Relaxed structures: Pnma NdBO3(101) on R-3c Al2O3(01-12)

1 cell of NdBO3(101) on 2 of Al2O3(01-12), with [010] along [01-1-1]; the film is strained by +1.5% and −3.9% in the plane and +1.4% along its normal. The learned potential PET-MAD placed the film on the substrate, for up to three pairs of terminations. DFT then relaxed up to 6 Å on each side of the interface, with the rest of the substrate held and the rest of the film rigid, and the same atoms of each slab alone.

The interface (40 Al, 16 B, 16 Nd and 108 O atoms), relaxed in r2SCAN+rVV10:
180
Lattice="0 5.1145 0 -9.4981 0 0 0 0 50.4" pbc="T T F"
O -6.357 1.017 7.359
O -1.608 1.017 7.359
O -5.515 3.575 7.361
O -0.766 3.575 7.361
Al -4.884 0.123 7.768
Al -0.135 0.123 7.768
Al -6.988 2.68 7.768
Al -2.239 2.68 7.768
O -8.568 1.597 8.274
O -3.819 1.597 8.274
O -8.053 4.154 8.274
O -3.304 4.154 8.274
Al -7.141 0.474 9.049
Al -2.392 0.474 9.049
Al -9.48 3.032 9.05
Al -4.731 3.032 9.05
O -6.388 2.291 9.499
O -1.639 2.291 9.499
O -5.484 4.849 9.499
O -0.735 4.849 9.499
O -7.86 0.562 10.775
O -3.111 0.562 10.775
O -8.762 3.118 10.776
O -4.013 3.118 10.776
Al -7.122 2.348 11.161
Al -2.373 2.348 11.161
Al -4.75 4.905 11.162
Al -0.001 4.905 11.162
O -5.669 1.233 11.869
O -0.92 1.233 11.869
O -6.203 3.791 11.869
O -1.454 3.791 11.869
Al -7.124 0.119 12.577
Al -2.375 0.119 12.577
Al -4.749 2.676 12.577
Al 0 2.676 12.577
O -7.851 1.909 12.932
O -3.102 1.909 12.932
O -8.771 4.466 12.932
O -4.022 4.466 12.932
O -6.396 0.206 14.278
O -1.647 0.206 14.278
O -5.476 2.763 14.278
O -0.727 2.763 14.278
Al -7.124 1.996 14.633
Al -2.375 1.996 14.633
Al -4.749 4.553 14.633
Al 0 4.553 14.633
O -8.578 0.881 15.341
O -3.829 0.881 15.341
O -8.044 3.438 15.341
O -3.295 3.438 15.341
Al -4.749 2.323 16.049
Al 0 2.323 16.049
Al -7.124 4.881 16.049
Al -2.375 4.881 16.049
O -6.396 1.556 16.404
O -1.647 1.556 16.404
O -5.476 4.114 16.404
O -0.727 4.114 16.404
O -8.771 2.411 17.75
O -4.022 2.411 17.75
O -7.851 4.968 17.75
O -3.102 4.968 17.75
Al -7.124 1.643 18.105
Al -2.375 1.643 18.105
Al -4.749 4.201 18.105
Al 0 4.201 18.105
O -5.67 0.527 18.806
O -0.916 0.529 18.815
O -6.207 3.085 18.802
O -1.454 3.087 18.815
Al -9.496 1.974 19.526
Al -4.739 1.964 19.499
Al -7.129 4.522 19.525
Al -2.371 4.528 19.537
O -7.86 1.199 19.898
O -3.087 1.204 19.885
O -8.771 3.757 19.894
O -4.023 3.755 19.874
O -5.488 2.04 21.172
O -0.705 2.06 21.232
O -6.42 4.595 21.213
O -1.625 4.605 21.237
Al -7.135 1.278 21.6
Al -2.325 1.3 21.595
Al -4.782 3.832 21.567
Al -0.008 3.817 21.613
O -3.82 0.137 22.231
O -3.314 2.72 22.302
O -8.59 0.134 22.381
O -8.081 2.724 22.358
Al -4.717 1.587 22.831
Al -2.376 4.262 23.037
Al -0.005 1.604 23.061
Al -7.153 4.221 23.072
O -6.335 0.787 23.304
O -5.583 3.287 23.333
O -1.629 0.836 23.366
O -0.88 3.294 23.504
O -4.081 1.277 24.613
O -3.335 4.117 24.669
O -8.691 1.595 24.772
O -7.877 3.867 24.966
B -4.262 5.044 25.026
Nd -6.159 2.164 25.251
B -8.744 2.849 25.351
Nd -2.027 2.283 25.457
O -5.335 4.844 25.85
O -1.346 0.102 26.294
O -9.392 2.878 26.556
B -2.357 5.038 27.185
Nd -8.818 5.036 27.291
O -5.334 2.487 27.449
O -2.987 1.064 27.63
O -2.822 3.816 27.572
B -6.537 2.466 28.07
Nd -5.012 4.971 28.184
O -7.15 1.259 28.262
O -7.126 3.623 28.508
O -0.414 1.121 29.245
O -0.416 3.877 29.265
Nd -2.473 2.466 29.529
B -0.964 5.055 29.718
O -4.7 1.327 30.049
O -4.557 3.676 30.164
Nd -8.279 2.506 30.4
B -5.173 2.506 30.538
O -2.081 5.069 30.486
O -7.692 5.082 30.964
O -6.149 2.476 31.484
B -8.668 5.046 31.91
O -2.263 2.492 31.959
Nd -5.562 5.047 32.05
O -9.281 3.873 32.282
O -9.145 1.109 32.4
B -3.379 2.472 32.726
Nd -1.888 5.046 32.864
O -3.975 1.303 33.13
O -3.873 3.643 33.236
O -6.815 3.911 33.933
O -6.709 1.136 34.033
Nd -8.799 2.507 34.302
B -7.308 5.084 34.44
O -1.546 1.327 34.768
O -1.402 3.676 34.883
Nd -5.125 2.506 35.119
O -8.424 5.069 35.205
B -2.018 2.506 35.257
O -4.538 5.082 35.683
O -2.994 2.476 36.203
B -5.514 5.046 36.629
O -8.607 2.492 36.679
Nd -2.407 5.047 36.769
O -6.126 3.873 37.002
O -5.99 1.109 37.119
B -0.22 2.502 37.478
Nd -8.233 5.076 37.629
O -0.762 1.324 37.927
O -0.738 3.677 37.958
O -3.532 1.143 38.817
O -3.566 3.9 38.756
Nd -5.607 2.522 39.089
B -4.085 5.079 39.215
O -7.796 1.348 39.694
O -7.783 3.71 39.703
O -5.247 5.072 39.947
Nd -1.922 2.524 40.077
B -8.31 2.53 40.165
O -1.207 5.082 40.643
O -9.238 2.53 41.161
O -5.399 2.508 41.525
B -2.28 5.086 41.513
Nd -8.566 5.088 41.618
O -2.892 3.909 41.833
O -2.838 1.149 41.907
Nd -4.96 5.098 42.248
B -6.497 2.526 42.381
O -6.984 1.317 42.792
O -6.965 3.749 42.772

The strained slab of Pnma NdBO3(101) alone (16 B, 16 Nd and 48 O atoms), relaxed in r2SCAN+rVV10:
80
Lattice="0 5.1145 0 -9.4981 0 0 0 0 32" pbc="T T F"
O -3.52 1.091 7.004
O -3.541 3.761 7.019
B -4.015 4.99 7.383
Nd -5.528 2.413 7.518
O -7.628 1.25 7.785
O -7.594 3.601 7.841
B -8.215 2.425 8.146
Nd -1.99 2.429 8.193
O -5.143 5.009 8.202
O -1.255 4.982 8.609
O -9.316 2.425 8.975
Nd -8.555 4.988 9.543
B -2.204 4.985 9.582
O -5.228 2.445 9.757
O -2.74 1.055 10.036
O -2.753 3.806 10.03
B -6.422 2.432 10.44
Nd -4.918 4.988 10.586
O -6.983 1.245 10.804
O -6.957 3.613 10.876
O -0.247 1.089 11.696
O -0.274 3.828 11.667
Nd -2.274 2.437 12.02
B -0.789 5.016 12.124
O -4.536 1.288 12.463
O -4.393 3.637 12.578
Nd -8.115 2.467 12.813
O -1.917 5.03 12.9
B -5.009 2.468 12.951
O -7.528 5.043 13.377
O -5.985 2.437 13.897
B -8.504 5.007 14.323
O -2.099 2.453 14.373
Nd -5.398 5.008 14.464
O -9.117 3.834 14.696
O -8.981 1.07 14.813
B -3.215 2.433 15.139
Nd -1.724 5.007 15.278
O -3.811 1.264 15.544
O -3.708 3.604 15.65
O -6.651 3.873 16.347
O -6.545 1.097 16.447
Nd -8.635 2.468 16.715
B -7.144 5.045 16.854
O -1.381 1.288 17.182
O -1.238 3.637 17.297
Nd -4.961 2.467 17.533
O -8.26 5.03 17.619
B -1.855 2.468 17.671
O -4.374 5.043 18.096
O -2.83 2.437 18.617
B -5.349 5.007 19.043
O -8.443 2.453 19.092
Nd -2.243 5.008 19.183
O -5.962 3.834 19.415
O -5.826 1.07 19.532
B -0.056 2.463 19.891
Nd -8.069 5.037 20.043
O -0.598 1.285 20.34
O -0.574 3.638 20.372
O -3.368 1.104 21.231
O -3.402 3.861 21.17
Nd -5.443 2.483 21.502
B -3.921 5.04 21.629
O -7.632 1.309 22.108
O -7.619 3.671 22.117
O -5.083 5.033 22.361
Nd -1.758 2.485 22.491
B -8.146 2.491 22.579
O -1.043 5.043 23.057
O -9.074 2.491 23.575
O -5.235 2.47 23.939
B -2.116 5.047 23.926
Nd -8.402 5.05 24.032
O -2.728 3.87 24.247
O -2.674 1.11 24.321
Nd -4.796 5.059 24.662
B -6.333 2.487 24.795
O -6.82 1.278 25.206
O -6.801 3.71 25.186
